Relaxed structures: Sc8Te

One point defect at a time was put into Sc8Te: Sc vacancy (11-fold site); Sc vacancy (12-fold site); B interstitial. The perfect cell has 27 atoms. Its lattice was held, and the atoms relaxed.

A neutral Sc vacancy (11-fold site) in Sc8Te (P-62m), 27-atom cell, relaxed in r2SCAN:
{"group": "P-6", "cell": {"a": 8.477, "c": 10.615}, "sites": [["Sc", "1c", "1/3", "2/3", 0], ["Sc", "2h", "1/3", "2/3", 0.331], ["Sc", "2i", "2/3", "1/3", 0.3377], ["Sc", "3j", 0.2845, 0.281, 0], ["Sc", "3k", 0.0016, 0.3876, 0.5], ["Sc", "6l", 0.0038, 0.7246, 0.3321], ["Sc", "6l", 0.394, 0.0116, 0.1657], ["Te", "1b", 0, 0, 0.5], ["Te", "2g", 0, 0, 0.1649]]}

A neutral Sc vacancy (11-fold site) in Sc8Te (P-62m), 27-atom cell, relaxed in PBEsol:
{"group": "P-6", "cell": {"a": 8.365, "c": 10.428}, "sites": [["Sc", "1c", "1/3", "2/3", 0], ["Sc", "2h", "1/3", "2/3", 0.3315], ["Sc", "2i", "2/3", "1/3", 0.3383], ["Sc", "3j", 0.2888, 0.2827, 0], ["Sc", "3k", 0.0018, 0.3828, 0.5], ["Sc", "6l", 0.0044, 0.7224, 0.3325], ["Sc", "6l", 0.3875, 0.0096, 0.1663], ["Te", "1b", 0, 0, 0.5], ["Te", "2g", 0, 0, 0.1649]]}

A neutral Sc vacancy (12-fold site) in Sc8Te (P-62m), 27-atom cell, relaxed in r2SCAN:
{"group": "Amm2", "cell": {"a": 10.615, "b": 14.683, "c": 8.477}, "sites": [["Sc", "2b", 0.5, 0, 0.387], ["Sc", "4c", 0.1747, 0, 0.3792], ["Sc", "4c", 0.3282, 0, 0.7197], ["Sc", "4d", 0, 0.1413, 0.1473], ["Sc", "4d", 0, 0.161, 0.5066], ["Sc", "4e", 0.5, 0.193, 0.8061], ["Sc", "8f", 0.1684, 0.1948, 0.81], ["Sc", "8f", 0.3329, 0.1374, 0.1373], ["Sc", "8f", 0.3339, 0.168, 0.4992], ["Te", "2b", 0.5, 0, 0.9937], ["Te", "4c", 0.162, 0, 0.9984]]}

A neutral Sc vacancy (12-fold site) in Sc8Te (P-62m), 27-atom cell, relaxed in PBEsol:
{"group": "Amm2", "cell": {"a": 10.428, "b": 14.489, "c": 8.365}, "sites": [["Sc", "2b", 0.5, 0, 0.3813], ["Sc", "4c", 0.176, 0, 0.3721], ["Sc", "4c", 0.3296, 0, 0.7169], ["Sc", "4d", 0, 0.1429, 0.1487], ["Sc", "4d", 0, 0.159, 0.5088], ["Sc", "4e", 0.5, 0.1906, 0.8084], ["Sc", "8f", 0.1679, 0.1929, 0.8137], ["Sc", "8f", 0.3326, 0.139, 0.1381], ["Sc", "8f", 0.3346, 0.1678, 0.4992], ["Te", "2b", 0.5, 0, 0.9947], ["Te", "4c", 0.1614, 0, 0.9959]]}

A neutral B interstitial in Sc8Te (P-62m), 27-atom cell, relaxed in r2SCAN:
28
Lattice="8.4775 0 0 -4.2387 7.3417 0 0 0 10.6151" pbc="T T T"
Sc 1.179 1.983 0.008
B 2.67 2.294 1.769
Sc 6.772 2.843 1.769
Sc 2.691 4.597 1.769
Sc -0.985 7.331 1.769
Te 4.218 7.288 1.769
Sc 1.179 1.983 3.53
Sc 0.024 4.878 3.544
Sc 4.196 2.493 3.587
Sc -3.01 5.313 3.577
Sc 1.869 7.333 3.555
Sc -1.62 2.833 5.283
Sc -0.953 7.311 5.328
Te 4.232 7.337 5.323
Sc 2.596 4.541 5.405
Sc 1.202 2.056 7.077
Sc 4.256 2.434 7.077
Sc -0.021 4.891 7.077
Sc 5.414 5.279 7.077
Sc 1.866 7.333 7.077
Sc 2.596 4.541 8.749
Sc -0.953 7.311 8.825
Te 4.232 7.337 8.831
Sc -1.62 2.833 8.871
Sc 4.196 2.493 10.566
Sc 0.024 4.878 10.609
Sc -3.01 5.313 10.577
Sc 1.869 7.333 10.599

A neutral B interstitial in Sc8Te (P-62m), 27-atom cell, relaxed in PBEsol:
28
Lattice="8.3654 0 0 -4.1827 7.2446 0 0 0 10.4276" pbc="T T T"
B 2.617 2.292 1.738
Sc 6.708 2.771 1.738
Sc 2.665 4.581 1.738
Sc -1.002 7.237 1.738
Te 4.18 7.213 1.738
Sc 6.01 0.001 3.489
Sc 1.156 1.974 3.501
Sc 4.144 2.46 3.536
Sc 0.031 4.812 3.483
Sc -2.954 5.227 3.507
Sc -1.582 2.766 5.205
Sc -0.976 7.209 5.231
Te 4.172 7.222 5.232
Sc 2.583 4.507 5.294
Sc 1.187 2.034 6.952
Sc 4.191 2.397 6.952
Sc -0.011 4.821 6.952
Sc 5.358 5.185 6.952
Sc 1.819 7.234 6.952
Sc 2.583 4.507 8.61
Sc -1.582 2.766 8.698
Sc -0.976 7.209 8.673
Te 4.172 7.222 8.672
Sc 6.01 0.001 10.414
Sc 1.156 1.974 10.402
Sc 4.144 2.46 10.368
Sc 0.031 4.812 10.42
Sc -2.954 5.227 10.396
